Relaxed structures: P31c Si3N4(10-10) on Pnnm FeP2(001)

2 cells of Si3N4(10-10) on 3 of FeP2(001), with [0001] along [010]; the film is strained by +0.1% and −4.7% in the plane and +1.6% along its normal. The learned potential PET-MAD placed the film on the substrate, for up to three pairs of terminations. DFT then relaxed up to 6 Å on each side of the interface, with the rest of the substrate held and the rest of the film rigid, and the same atoms of each slab alone.

The interface (51 Fe, 96 N, 102 P and 72 Si atoms), relaxed in r2SCAN+rVV10:
321
Lattice="0 5.6211 0 -14.7548 0 0 0 0 57.6" pbc="T T F"
Fe -14.752 0.001 7.234
Fe -9.833 0.001 7.234
Fe -4.915 0.001 7.234
P -13.954 2.02 7.222
P -9.035 2.02 7.222
P -4.117 2.02 7.222
P -10.629 3.601 7.218
P -5.71 3.601 7.218
P -0.792 3.601 7.218
P -11.453 0.743 8.42
P -6.534 0.743 8.42
P -1.616 0.743 8.42
Fe -12.293 2.813 8.445
Fe -7.375 2.813 8.445
Fe -2.457 2.813 8.445
P -13.131 4.885 8.416
P -8.213 4.885 8.416
P -3.294 4.885 8.416
Fe -14.752 0.002 9.846
Fe -9.834 0.002 9.846
Fe -4.915 0.002 9.846
P -13.915 2.074 9.823
P -8.996 2.074 9.823
P -4.078 2.074 9.823
P -10.674 3.555 9.822
P -5.756 3.555 9.822
P -0.838 3.555 9.822
P -11.453 0.731 11.162
P -6.535 0.731 11.162
P -1.617 0.731 11.162
Fe -12.295 2.811 11.165
Fe -7.377 2.811 11.165
Fe -2.459 2.811 11.165
P -13.136 4.89 11.162
P -8.218 4.89 11.162
P -3.299 4.89 11.162
Fe -9.836 0 12.506
Fe -4.918 0 12.506
Fe 0 0 12.506
P -13.915 2.076 12.506
P -8.996 2.076 12.506
P -4.078 2.076 12.506
P -10.677 3.545 12.506
P -5.758 3.545 12.506
P -0.84 3.545 12.506
P -11.456 0.735 13.862
P -6.537 0.735 13.862
P -1.619 0.735 13.862
Fe -12.296 2.811 13.862
Fe -7.377 2.811 13.862
Fe -2.459 2.811 13.862
P -13.136 4.886 13.862
P -8.217 4.886 13.862
P -3.299 4.886 13.862
Fe -9.836 0 15.217
Fe -4.918 0 15.217
Fe 0 0 15.217
P -13.915 2.076 15.217
P -8.996 2.076 15.217
P -4.078 2.076 15.217
P -10.677 3.545 15.217
P -5.758 3.545 15.217
P -0.84 3.545 15.217
P -11.456 0.735 16.572
P -6.537 0.735 16.572
P -1.619 0.735 16.572
Fe -12.296 2.811 16.572
Fe -7.377 2.811 16.572
Fe -2.459 2.811 16.572
P -13.136 4.886 16.572
P -8.217 4.886 16.572
P -3.299 4.886 16.572
Fe -9.836 0 17.928
Fe -4.918 0 17.928
Fe 0 0 17.928
P -13.915 2.076 17.928
P -8.996 2.076 17.928
P -4.078 2.076 17.928
P -10.677 3.545 17.928
P -5.758 3.545 17.928
P -0.84 3.545 17.928
P -11.456 0.735 19.283
P -6.537 0.735 19.283
P -1.619 0.735 19.283
Fe -12.296 2.811 19.283
Fe -7.377 2.811 19.283
Fe -2.459 2.811 19.283
P -13.136 4.886 19.283
P -8.217 4.886 19.283
P -3.299 4.886 19.283
Fe -9.836 0 20.639
Fe -4.918 0 20.639
Fe 0 0 20.639
P -13.915 2.076 20.639
P -8.996 2.076 20.639
P -4.078 2.076 20.639
P -10.677 3.545 20.639
P -5.758 3.545 20.639
P -0.84 3.545 20.639
P -11.456 0.735 21.994
P -6.537 0.735 21.994
P -1.619 0.735 21.994
Fe -12.296 2.811 21.994
Fe -7.377 2.811 21.994
Fe -2.459 2.811 21.994
P -13.136 4.886 21.994
P -8.217 4.886 21.994
P -3.299 4.886 21.994
Fe -9.836 0 23.349
Fe -4.918 0 23.349
Fe 0 0 23.349
P -13.915 2.076 23.349
P -8.996 2.076 23.349
P -4.078 2.076 23.349
P -10.677 3.545 23.349
P -5.758 3.545 23.349
P -0.84 3.545 23.349
P -11.45 0.74 24.713
P -6.54 0.736 24.72
P -1.612 0.715 24.7
Fe -12.293 2.806 24.696
Fe -7.381 2.817 24.719
Fe -2.45 2.779 24.687
P -13.131 4.876 24.68
P -8.226 4.896 24.726
P -3.296 4.861 24.697
P -4.08 2.029 26.047
P -0.835 3.474 26.05
P -10.662 3.58 25.987
Fe -4.925 5.586 26.028
Fe -9.837 0.046 26.083
P -13.91 2.046 26.096
P -8.966 2.104 26.106
P -5.755 3.515 26.096
Fe 0.001 5.575 26.05
P -3.288 4.693 27.319
P -13.078 4.954 27.294
P -1.606 0.536 27.421
P -6.552 0.752 27.389
Fe -2.441 2.633 27.353
Fe -12.305 2.916 27.36
P -11.47 0.838 27.497
Fe -7.342 2.849 27.477
P -8.225 4.939 27.459
P -10.707 3.607 28.519
Fe -4.984 5.308 28.468
Fe -14.665 5.352 28.711
Fe -9.882 0.115 28.829
P -3.931 1.915 28.919
P -1.056 3.319 28.888
P -8.999 2.3 28.987
P -13.708 3.197 29.152
P -5.776 3.221 29.198
N -13.232 0.411 29.993
N -10.856 4.334 30.033
N -3.619 4.684 30
N -5.827 0.488 30.09
N -8.519 5.379 30.24
N -1.068 0.226 30.256
Si -11.602 0.271 30.45
Si -2.028 4.47 30.524
Si -4.239 0.491 30.66
Si -9.224 3.926 30.685
Si -7.148 0.256 31.069
Si -14.443 0.378 31.183
Si -6.14 3.086 31.575
Si -13.549 3.16 31.609
N -7.107 1.7 32.071
N -14.43 1.783 32.145
N -6.928 4.505 32.143
N -11.466 0.224 32.221
N -2.113 3.997 32.191
N -14.266 4.59 32.19
N -9.482 3.77 32.348
N -4.106 0.301 32.361
N -12.065 2.983 32.47
N -4.712 3 32.552
Si -11.015 4.289 32.889
Si -3.65 4.327 32.876
Si -8.153 4.274 33.324
Si -0.817 4.328 33.287
Si -11.864 1.49 33.36
Si -4.505 1.535 33.453
Si -14.722 1.533 33.83
Si -7.355 1.489 33.785
N -8.422 0.173 34.101
N -1.033 0.216 34.116
N -7.867 3.017 34.446
N -0.532 3.058 34.43
N -13.166 1.176 34.455
N -5.821 1.152 34.473
N -10.652 1.742 34.578
N -3.282 1.752 34.63
N -10.766 4.534 34.588
N -3.342 4.526 34.58
Si -9.847 0.311 35.058
Si -2.463 0.32 35.062
Si -10.787 3.137 35.589
Si -3.406 3.155 35.602
Si -12.983 1.449 36.169
Si -5.606 1.449 36.169
Si -7.959 3.138 36.156
Si -0.582 3.138 36.156
N -12.247 2.99 36.452
N -4.869 2.99 36.452
N -14.574 1.706 36.728
N -7.197 1.706 36.728
N -9.548 0.324 36.758
N -2.171 0.324 36.758
N -9.547 3.137 36.759
N -2.17 3.137 36.759
N -14.575 4.517 36.79
N -7.198 4.517 36.79
N -12.247 0.18 37.068
N -4.87 0.18 37.068
Si -12.984 4.261 37.349
Si -5.606 4.261 37.349
Si -7.96 0.328 37.361
Si -0.583 0.328 37.361
Si -10.784 0.33 37.927
Si -3.407 0.33 37.927
Si -9.837 3.122 38.453
Si -2.459 3.122 38.453
N -10.722 1.717 38.93
N -3.345 1.717 38.93
N -10.664 4.541 38.914
N -3.287 4.541 38.914
N -13.188 3.947 39.036
N -5.811 3.947 39.036
N -7.892 0.225 39.093
N -0.515 0.225 39.093
N -8.415 3.006 39.407
N -1.037 3.006 39.407
Si -14.721 4.311 39.702
Si -7.344 4.311 39.702
Si -11.894 4.304 40.104
Si -4.517 4.304 40.104
Si -8.207 1.494 40.225
Si -0.829 1.494 40.225
Si -11.033 1.5 40.627
Si -3.656 1.5 40.627
N -12.106 0.196 40.922
N -4.729 0.196 40.922
N -11.579 3.037 41.236
N -4.202 3.037 41.236
N -9.5 1.136 41.293
N -2.123 1.136 41.293
N -14.354 1.73 41.415
N -6.977 1.73 41.415
N -14.408 4.525 41.398
N -7.031 4.525 41.398
Si -13.526 0.312 41.876
Si -6.149 0.312 41.876
Si -14.473 3.139 42.404
Si -7.096 3.139 42.404
Si -9.294 1.449 42.98
Si -1.917 1.449 42.98
Si -11.648 3.138 42.968
Si -4.271 3.138 42.968
N -8.558 2.99 43.264
N -1.181 2.99 43.264
N -10.885 1.706 43.54
N -3.508 1.706 43.54
N -13.237 0.324 43.57
N -5.86 0.324 43.57
N -13.236 3.137 43.571
N -5.859 3.137 43.571
N -10.886 4.517 43.602
N -3.509 4.517 43.602
N -8.558 0.18 43.88
N -1.181 0.18 43.88
Si -11.649 0.328 44.173
Si -4.272 0.328 44.173
Si -9.295 4.261 44.161
Si -1.917 4.261 44.161
Si -14.473 0.33 44.739
Si -7.096 0.33 44.739
Si -13.507 3.073 45.271
Si -6.129 3.073 45.271
N -14.335 4.516 45.684
N -6.958 4.516 45.684
N -14.422 1.689 45.759
N -7.045 1.689 45.759
N -9.535 3.959 45.831
N -2.157 3.959 45.831
N -11.615 0.244 45.921
N -4.237 0.244 45.921
N -12.086 2.925 46.217
N -4.709 2.925 46.217
Si -11.103 4.296 46.461
Si -3.726 4.296 46.461
Si -8.202 4.312 46.827
Si -0.825 4.312 46.827
Si -11.821 1.47 47.184
Si -4.444 1.47 47.184
Si -14.738 1.492 47.452
Si -7.36 1.492 47.452
N -8.409 0.153 47.717
N -1.032 0.153 47.717
N -7.89 3.074 47.951
N -0.513 3.074 47.951
N -10.996 4.526 48.121
N -3.618 4.526 48.121
N -13.211 1.269 48.235
N -5.833 1.269 48.235
N -10.532 1.663 48.438
N -3.155 1.663 48.438
Si -9.828 0.044 48.695
Si -2.451 0.044 48.695
Si -10.838 3.266 49.322
Si -3.461 3.266 49.322
Si -8.17 3.277 49.625
Si -0.793 3.277 49.625
Si -13.266 2.029 49.809
Si -5.889 2.029 49.809
N -9.447 4.312 49.952
N -2.069 4.312 49.952
N -12.08 2.978 50.359
N -4.702 2.978 50.359
N -7.431 2.096 50.454
N -0.053 2.096 50.454

The strained slab of P31c Si3N4(10-10) alone (96 N and 72 Si atoms), relaxed in r2SCAN+rVV10:
168
Lattice="0 5.6211 0 -14.7548 0 0 0 0 33.6" pbc="T T F"
N -11.078 4.826 6.498
N -3.701 4.827 6.498
N -8.342 0.042 6.574
N -0.965 0.042 6.574
N -13.114 1.396 7.014
N -5.737 1.396 7.013
Si -9.548 4.752 7.147
Si -2.171 4.752 7.147
Si -11.835 0.365 7.333
Si -4.458 0.365 7.333
Si -14.502 0.343 7.637
Si -7.125 0.342 7.637
Si -13.495 2.74 8.253
Si -6.118 2.739 8.253
N -14.199 4.36 8.514
N -6.822 4.36 8.514
N -9.498 3.983 8.714
N -2.121 3.984 8.713
N -14.67 1.607 8.836
N -7.293 1.607 8.835
N -11.562 0.151 9.009
N -4.184 0.151 9.008
N -12.068 2.853 9.226
N -4.691 2.854 9.226
Si -11.025 4.194 9.51
Si -3.648 4.194 9.51
Si -8.111 4.173 9.777
Si -0.734 4.174 9.777
Si -11.872 1.394 10.13
Si -4.495 1.394 10.13
Si -7.397 1.381 10.499
Si -0.02 1.381 10.499
N -8.378 0.006 10.743
N -1 0.006 10.743
N -7.908 2.951 11.039
N -0.531 2.952 11.039
N -13.204 1.058 11.13
N -5.827 1.058 11.13
N -10.71 4.379 11.202
N -3.333 4.38 11.202
N -10.627 1.592 11.277
N -3.25 1.593 11.277
Si -9.801 0.146 11.692
Si -2.424 0.147 11.692
Si -10.757 3.019 12.235
Si -3.38 3.019 12.235
Si -12.963 1.355 12.803
Si -5.585 1.355 12.803
Si -7.939 3.043 12.79
Si -0.561 3.043 12.79
N -12.226 2.896 13.087
N -4.849 2.896 13.087
N -9.528 0.23 13.393
N -2.151 0.23 13.393
N -14.554 1.612 13.363
N -7.176 1.612 13.363
N -9.527 3.042 13.394
N -2.15 3.042 13.394
N -14.555 4.422 13.424
N -7.177 4.422 13.424
N -12.227 0.085 13.702
N -4.849 0.085 13.702
Si -7.94 0.233 13.996
Si -0.562 0.233 13.996
Si -12.963 4.166 13.984
Si -5.586 4.166 13.984
Si -10.764 0.235 14.561
Si -3.386 0.235 14.561
Si -9.816 3.028 15.088
Si -2.439 3.028 15.088
N -10.644 4.446 15.549
N -3.267 4.446 15.549
N -10.701 1.622 15.565
N -3.324 1.622 15.565
N -7.872 0.131 15.727
N -0.494 0.131 15.727
N -13.168 3.853 15.67
N -5.79 3.853 15.67
N -8.394 2.911 16.041
N -1.017 2.911 16.041
Si -14.701 4.216 16.337
Si -7.323 4.216 16.337
Si -11.874 4.21 16.738
Si -4.496 4.21 16.738
Si -8.186 1.399 16.86
Si -0.809 1.399 16.86
Si -11.013 1.406 17.261
Si -3.636 1.406 17.261
N -12.085 0.102 17.556
N -4.708 0.102 17.556
N -9.479 1.042 17.927
N -2.102 1.042 17.927
N -11.559 2.942 17.871
N -4.182 2.942 17.871
N -14.334 1.635 18.049
N -6.956 1.635 18.049
N -14.388 4.431 18.033
N -7.01 4.431 18.033
Si -13.506 0.217 18.511
Si -6.128 0.217 18.511
Si -14.453 3.045 19.038
Si -7.075 3.045 19.038
Si -9.274 1.355 19.615
Si -1.896 1.355 19.615
Si -11.627 3.043 19.602
Si -4.25 3.043 19.602
N -8.538 2.896 19.899
N -1.16 2.896 19.899
N -13.217 0.23 20.205
N -5.839 0.23 20.205
N -10.865 1.612 20.174
N -3.488 1.612 20.174
N -13.216 3.042 20.206
N -5.838 3.042 20.206
N -10.866 4.422 20.236
N -3.489 4.422 20.236
N -8.538 0.085 20.514
N -1.161 0.085 20.514
Si -11.629 0.233 20.808
Si -4.251 0.233 20.808
Si -9.274 4.166 20.796
Si -1.897 4.166 20.796
Si -14.453 0.235 21.373
Si -7.075 0.235 21.373
Si -13.486 2.978 21.906
Si -6.109 2.978 21.906
N -14.315 4.421 22.319
N -6.938 4.421 22.319
N -14.402 1.595 22.393
N -7.025 1.595 22.393
N -9.514 3.865 22.465
N -2.137 3.865 22.465
N -11.594 0.15 22.555
N -4.217 0.15 22.555
N -12.066 2.83 22.852
N -4.688 2.83 22.852
Si -11.083 4.202 23.095
Si -3.706 4.202 23.095
Si -8.182 4.218 23.462
Si -0.805 4.218 23.462
Si -11.801 1.375 23.819
Si -4.423 1.375 23.819
Si -14.717 1.398 24.086
Si -7.34 1.398 24.086
N -8.389 0.059 24.351
N -1.012 0.059 24.351
N -7.87 2.979 24.585
N -0.492 2.979 24.585
N -10.976 4.431 24.756
N -3.598 4.431 24.756
N -13.19 1.174 24.87
N -5.813 1.174 24.87
N -10.512 1.569 25.072
N -3.134 1.569 25.072
Si -9.808 5.57 25.33
Si -2.43 5.57 25.33
Si -10.818 3.171 25.957
Si -3.441 3.171 25.957
Si -8.15 3.182 26.26
Si -0.772 3.182 26.26
Si -13.246 1.934 26.443
Si -5.869 1.934 26.443
N -9.426 4.217 26.586
N -2.049 4.217 26.586
N -12.059 2.884 26.994
N -4.682 2.884 26.994
N -7.41 2.002 27.088
N -0.033 2.002 27.088

The interface (51 Fe, 96 N, 102 P and 72 Si atoms), relaxed in r2SCAN+rVV10:
321
Lattice="0 5.6211 0 -14.7548 0 0 0 0 56" pbc="T T F"
Fe -14.752 0.001 6.82
Fe -9.833 0.001 6.82
Fe -4.915 0.001 6.82
P -13.954 2.02 6.808
P -9.035 2.02 6.808
P -4.117 2.02 6.808
P -10.629 3.601 6.804
P -5.71 3.601 6.804
P -0.792 3.601 6.804
P -11.453 0.743 8.006
P -6.534 0.743 8.006
P -1.616 0.743 8.006
Fe -12.293 2.813 8.031
Fe -7.375 2.813 8.031
Fe -2.457 2.813 8.031
P -13.131 4.885 8.002
P -8.213 4.885 8.002
P -3.294 4.885 8.002
Fe -14.752 0.002 9.432
Fe -9.834 0.002 9.432
Fe -4.915 0.002 9.432
P -13.915 2.074 9.409
P -8.996 2.074 9.409
P -4.078 2.074 9.409
P -10.674 3.555 9.409
P -5.756 3.555 9.409
P -0.838 3.555 9.409
P -11.453 0.731 10.749
P -6.535 0.731 10.749
P -1.617 0.731 10.749
P -13.136 4.89 10.748
P -8.218 4.89 10.748
P -3.299 4.89 10.748
Fe -12.295 2.811 10.751
Fe -7.377 2.811 10.751
Fe -2.459 2.811 10.751
Fe -9.836 0 12.093
Fe -4.918 0 12.093
Fe 0 0 12.093
P -13.915 2.076 12.093
P -8.996 2.076 12.093
P -4.078 2.076 12.093
P -10.677 3.545 12.093
P -5.758 3.545 12.093
P -0.84 3.545 12.093
P -11.456 0.735 13.448
P -6.537 0.735 13.448
P -1.619 0.735 13.448
Fe -12.296 2.811 13.448
Fe -7.377 2.811 13.448
Fe -2.459 2.811 13.448
P -13.136 4.886 13.448
P -8.217 4.886 13.448
P -3.299 4.886 13.448
Fe -9.836 0 14.803
Fe -4.918 0 14.803
Fe 0 0 14.803
P -13.915 2.076 14.803
P -8.996 2.076 14.803
P -4.078 2.076 14.803
P -10.677 3.545 14.803
P -5.758 3.545 14.803
P -0.84 3.545 14.803
P -11.456 0.735 16.159
P -6.537 0.735 16.159
P -1.619 0.735 16.159
Fe -12.296 2.811 16.159
Fe -7.377 2.811 16.159
Fe -2.459 2.811 16.159
P -13.136 4.886 16.159
P -8.217 4.886 16.159
P -3.299 4.886 16.159
Fe -9.836 0 17.514
Fe -4.918 0 17.514
Fe 0 0 17.514
P -13.915 2.076 17.514
P -8.996 2.076 17.514
P -4.078 2.076 17.514
P -10.677 3.545 17.514
P -5.758 3.545 17.514
P -0.84 3.545 17.514
P -11.456 0.735 18.869
P -6.537 0.735 18.869
P -1.619 0.735 18.869
Fe -12.296 2.811 18.869
Fe -7.377 2.811 18.869
Fe -2.459 2.811 18.869
P -13.136 4.886 18.869
P -8.217 4.886 18.869
P -3.299 4.886 18.869
Fe -9.836 0 20.225
Fe -4.918 0 20.225
Fe 0 0 20.225
P -13.915 2.076 20.225
P -8.996 2.076 20.225
P -4.078 2.076 20.225
P -10.677 3.545 20.225
P -5.758 3.545 20.225
P -0.84 3.545 20.225
P -11.456 0.735 21.58
P -6.537 0.735 21.58
P -1.619 0.735 21.58
Fe -12.296 2.811 21.58
Fe -7.377 2.811 21.58
Fe -2.459 2.811 21.58
P -13.136 4.886 21.58
P -8.217 4.886 21.58
P -3.299 4.886 21.58
Fe -9.836 0 22.936
Fe -4.918 0 22.936
Fe 0 0 22.936
P -13.915 2.076 22.936
P -8.996 2.076 22.936
P -4.078 2.076 22.936
P -10.677 3.545 22.936
P -5.758 3.545 22.936
P -0.84 3.545 22.936
P -11.462 0.748 24.339
P -6.566 0.725 24.3
P -1.571 0.728 24.309
Fe -12.286 2.813 24.293
Fe -7.42 2.813 24.293
Fe -2.421 2.81 24.276
P -13.111 4.868 24.317
P -8.272 4.894 24.325
P -3.278 4.894 24.294
P -4.056 2.047 25.542
P -5.739 3.554 25.472
Fe -4.919 -0.001 25.575
P -9.106 2.099 25.643
P -0.808 3.534 25.623
P -13.88 2.066 25.747
Fe -14.678 5.581 25.699
Fe -9.895 0.04 25.761
P -10.759 3.583 25.764
Fe -7.442 2.817 26.903
Fe -2.467 2.777 26.923
P -6.575 0.731 27.019
P -1.639 0.7 27.017
P -3.291 4.85 27.043
P -8.229 4.908 27.074
P -13.077 4.998 27.262
P -11.294 0.814 27.425
Fe -12.053 2.941 27.499
P -5.704 3.548 27.766
P -14.048 2.096 28.032
P -4.135 1.975 28.162
P -0.931 3.586 28.153
Fe -5.008 5.53 28.173
P -8.801 2.105 28.303
Fe -0.159 5.575 28.416
Fe -9.524 0.148 28.712
P -10.23 3.668 28.772
Si -12.426 3.161 29.671
Si -6.27 0.469 29.936
Si -4.63 3.155 29.971
N -5.039 4.873 30.221
N -0.436 0.072 30.285
N -7.828 0.019 30.359
N -12.609 4.712 30.376
N -10.603 3.319 30.519
N -10.311 0.578 30.648
Si -13.625 0.361 30.701
N -13.05 1.965 30.671
N -5.685 1.983 30.662
N -3.148 3.431 30.81
N -2.708 0.645 31.071
Si -11.113 4.872 31.223
Si -3.694 4.98 31.32
Si -10.267 1.964 31.601
Si -2.873 2.131 31.843
Si -1.115 0.383 31.883
Si -8.117 0.348 32.037
N -8.788 1.941 32.432
Si -5.734 2.03 32.391
Si -13.063 2.095 32.383
N -13.858 0.531 32.521
N -1.358 1.995 32.584
N -6.566 0.596 32.803
N -11.448 2.075 32.886
N -6.49 3.44 32.943
N -11.495 4.896 32.902
N -4.146 2.089 32.986
N -13.832 3.438 32.993
N -4.173 4.925 32.969
N -8.851 4.718 33.051
N -1.463 4.76 33.11
Si -8.099 3.188 33.426
Si -0.697 3.253 33.486
Si -13.107 4.898 33.466
Si -5.771 4.89 33.504
Si -10.233 4.92 34.037
Si -2.889 4.932 34.07
Si -11.179 2.096 34.588
Si -3.819 2.104 34.633
N -10.298 0.685 35.058
N -2.917 0.699 35.08
N -7.873 2.939 35.146
N -10.386 3.529 35.052
N -3.005 3.535 35.074
N -0.481 2.953 35.175
N -5.808 4.835 35.24
N -13.186 4.861 35.202
N -12.632 1.99 35.542
N -5.255 1.99 35.542
Si -13.703 3.295 35.837
Si -6.326 3.295 35.837
Si -9.153 3.288 36.239
Si -1.776 3.288 36.239
Si -12.84 0.477 36.36
Si -5.463 0.477 36.36
Si -10.013 0.484 36.762
Si -2.636 0.484 36.762
N -8.941 4.801 37.057
N -1.564 4.801 37.057
N -11.547 0.12 37.428
N -4.17 0.12 37.428
N -9.467 2.02 37.371
N -2.09 2.02 37.371
N -14.016 3.509 37.533
N -6.639 3.509 37.533
N -14.07 0.714 37.55
N -6.693 0.714 37.55
Si -7.521 4.917 38.011
Si -0.143 4.917 38.011
Si -13.951 2.123 38.539
Si -6.574 2.123 38.539
Si -11.752 0.433 39.116
Si -4.375 0.433 39.116
Si -9.399 2.121 39.103
Si -2.022 2.121 39.103
N -12.489 1.974 39.399
N -5.111 1.974 39.399
N -10.161 0.69 39.675
N -2.784 0.69 39.675
N -7.811 2.12 39.706
N -0.433 2.12 39.706
N -10.161 3.501 39.737
N -2.783 3.501 39.737
N -7.81 4.929 39.705
N -0.432 4.929 39.705
N -12.488 4.785 40.015
N -5.111 4.785 40.015
Si -11.752 3.244 40.296
Si -4.375 3.244 40.296
Si -9.398 4.933 40.308
Si -2.021 4.933 40.308
Si -13.951 4.934 40.874
Si -6.574 4.934 40.874
Si -7.521 2.106 41.4
Si -0.144 2.106 41.4
N -14.014 0.7 41.877
N -6.636 0.7 41.877
N -14.071 3.525 41.861
N -6.694 3.525 41.861
N -11.547 2.931 41.983
N -4.17 2.931 41.983
N -9.466 4.83 42.04
N -2.089 4.83 42.04
N -8.944 1.99 42.354
N -1.566 1.99 42.354
Si -10.014 3.295 42.649
Si -2.637 3.295 42.649
Si -12.841 3.288 43.051
Si -5.464 3.288 43.051
Si -9.152 0.477 43.172
Si -1.774 0.477 43.172
Si -13.702 0.484 43.574
Si -6.325 0.484 43.574
N -12.63 4.801 43.869
N -5.252 4.801 43.869
N -7.858 0.12 44.24
N -0.481 0.12 44.24
N -13.156 2.02 44.183
N -5.779 2.02 44.183
N -10.389 0.718 44.318
N -3.012 0.718 44.318
N -10.298 3.498 44.336
N -2.921 3.498 44.336
Si -11.184 4.91 44.778
Si -3.807 4.91 44.778
Si -10.241 2.1 45.335
Si -2.864 2.1 45.335
Si -13.092 2.07 45.925
Si -5.714 2.07 45.925
Si -8.068 0.404 45.953
Si -0.691 0.404 45.953
N -8.833 1.922 46.285
N -1.456 1.922 46.285
N -13.826 0.617 46.446
N -6.449 0.617 46.446
N -11.472 4.904 46.443
N -4.095 4.904 46.443
N -11.493 2.046 46.472
N -4.115 2.046 46.472
N -13.785 3.335 46.851
N -6.407 3.335 46.851
N -8.717 4.77 46.886
N -1.339 4.77 46.886
Si -13.06 4.857 46.995
Si -5.683 4.857 46.995
Si -8.506 3.102 47.584
Si -1.129 3.102 47.584
Si -10.227 4.878 47.621
Si -2.85 4.878 47.621
Si -11.021 2.099 48.133
Si -3.644 2.099 48.133
N -10.105 3.408 48.388
N -2.728 3.408 48.388
N -10.582 0.51 48.738
N -3.205 0.51 48.738
Si -13.695 3.077 48.73
Si -6.318 3.077 48.73
N -13.063 4.736 48.806
N -5.686 4.736 48.806
N -7.793 2.545 48.992
N -0.416 2.545 48.992
N -12.434 2.039 49.193
N -5.056 2.039 49.193
Si -12.163 0.393 49.321
Si -4.786 0.393 49.321

The strained slab of P31c Si3N4(10-10) alone (96 N and 72 Si atoms), relaxed in r2SCAN+rVV10:
168
Lattice="0 5.6211 0 -14.7548 0 0 0 0 33.6" pbc="T T F"
Si -12.229 3.186 7.2
Si -4.851 3.186 7.2
N -12.49 4.826 7.288
N -5.112 4.826 7.288
N -7.854 5.351 7.474
N -0.477 5.351 7.474
Si -13.748 0.247 7.749
Si -6.37 0.247 7.75
N -13.125 1.903 7.668
N -5.748 1.903 7.668
N -10.643 3.296 7.763
N -3.266 3.297 7.763
N -10.142 0.574 8.096
N -2.765 0.575 8.096
Si -11.072 4.894 8.349
Si -3.694 4.895 8.349
Si -8.537 0.268 8.911
Si -1.16 0.268 8.911
Si -10.271 2.042 8.871
Si -2.894 2.042 8.87
Si -13.103 2.025 9.485
Si -5.726 2.024 9.485
N -13.836 0.493 9.614
N -6.459 0.492 9.614
N -8.765 1.928 9.616
N -1.388 1.928 9.615
N -13.87 3.395 10.05
N -6.492 3.395 10.05
N -11.54 4.835 10.016
N -4.163 4.834 10.016
N -11.518 2.055 10.053
N -4.141 2.056 10.053
N -8.879 4.702 10.199
N -1.502 4.702 10.199
Si -8.111 3.187 10.543
Si -0.734 3.187 10.543
Si -13.14 4.854 10.561
Si -5.763 4.853 10.561
Si -10.286 4.883 11.156
Si -2.909 4.883 11.156
Si -11.226 2.068 11.72
Si -3.848 2.068 11.72
N -10.342 0.656 12.166
N -2.965 0.656 12.166
N -10.433 3.501 12.178
N -3.056 3.501 12.178
N -7.902 2.917 12.253
N -0.524 2.917 12.253
N -13.234 4.828 12.299
N -5.856 4.828 12.299
N -12.672 1.961 12.636
N -5.295 1.961 12.636
Si -13.743 3.266 12.931
Si -6.366 3.266 12.931
Si -9.193 3.259 13.333
Si -1.815 3.259 13.333
Si -12.88 0.449 13.454
Si -5.503 0.449 13.454
Si -10.053 0.455 13.856
Si -2.676 0.455 13.856
N -8.981 4.773 14.151
N -1.603 4.773 14.151
N -11.587 0.091 14.522
N -4.21 0.091 14.522
N -9.507 1.992 14.465
N -2.13 1.992 14.465
N -14.11 0.685 14.644
N -6.733 0.685 14.644
N -14.056 3.48 14.628
N -6.679 3.48 14.628
Si -7.561 4.888 15.105
Si -0.183 4.888 15.105
Si -13.991 2.095 15.633
Si -6.614 2.095 15.633
Si -11.792 0.404 16.21
Si -4.415 0.404 16.21
Si -9.439 2.093 16.197
Si -2.061 2.093 16.197
N -12.529 1.945 16.494
N -5.151 1.945 16.494
N -10.201 0.662 16.769
N -2.824 0.662 16.769
N -7.851 2.092 16.801
N -0.473 2.092 16.801
N -10.2 3.472 16.831
N -2.823 3.472 16.831
N -7.85 4.9 16.8
N -0.472 4.9 16.8
N -12.528 4.756 17.109
N -5.151 4.756 17.109
Si -11.792 3.216 17.39
Si -4.415 3.216 17.39
Si -9.438 4.904 17.402
Si -2.06 4.904 17.402
Si -13.991 4.906 17.968
Si -6.614 4.906 17.968
Si -7.561 2.078 18.494
Si -0.184 2.078 18.494
N -14.053 0.672 18.972
N -6.676 0.672 18.972
N -14.111 3.496 18.955
N -6.734 3.496 18.955
N -11.587 2.902 19.077
N -4.21 2.902 19.077
N -9.506 4.801 19.134
N -2.129 4.801 19.134
N -8.983 1.961 19.448
N -1.606 1.961 19.448
Si -10.054 3.266 19.743
Si -2.677 3.266 19.743
Si -12.881 3.259 20.145
Si -5.504 3.259 20.145
Si -9.192 0.449 20.266
Si -1.814 0.449 20.266
Si -13.742 0.455 20.668
Si -6.365 0.455 20.668
N -12.67 4.773 20.963
N -5.292 4.773 20.963
N -7.898 0.091 21.334
N -0.521 0.091 21.334
N -13.196 1.992 21.277
N -5.819 1.992 21.277
N -10.429 0.69 21.412
N -3.052 0.69 21.412
N -10.338 3.47 21.43
N -2.961 3.47 21.43
Si -11.224 4.881 21.872
Si -3.847 4.881 21.872
Si -10.281 2.072 22.429
Si -2.904 2.072 22.429
Si -8.108 0.376 23.047
Si -0.73 0.376 23.047
Si -13.132 2.042 23.019
Si -5.754 2.042 23.019
N -8.873 1.894 23.379
N -1.495 1.894 23.379
N -13.866 0.588 23.54
N -6.489 0.588 23.54
N -11.512 4.876 23.537
N -4.135 4.876 23.537
N -11.533 2.018 23.567
N -4.155 2.018 23.567
N -13.825 3.307 23.945
N -6.447 3.307 23.945
N -8.757 4.741 23.981
N -1.379 4.741 23.981
Si -13.1 4.829 24.089
Si -5.723 4.829 24.089
Si -8.546 3.074 24.678
Si -1.168 3.074 24.678
Si -10.267 4.85 24.715
Si -2.89 4.85 24.715
Si -11.061 2.071 25.227
Si -3.684 2.071 25.227
N -10.145 3.38 25.482
N -2.768 3.38 25.482
N -10.622 0.481 25.832
N -3.245 0.481 25.832
Si -13.735 3.049 25.824
Si -6.357 3.049 25.824
N -13.103 4.708 25.901
N -5.726 4.708 25.901
N -7.833 2.516 26.086
N -0.456 2.516 26.086
N -12.474 2.011 26.287
N -5.096 2.011 26.287
Si -12.203 0.365 26.415
Si -4.826 0.365 26.415
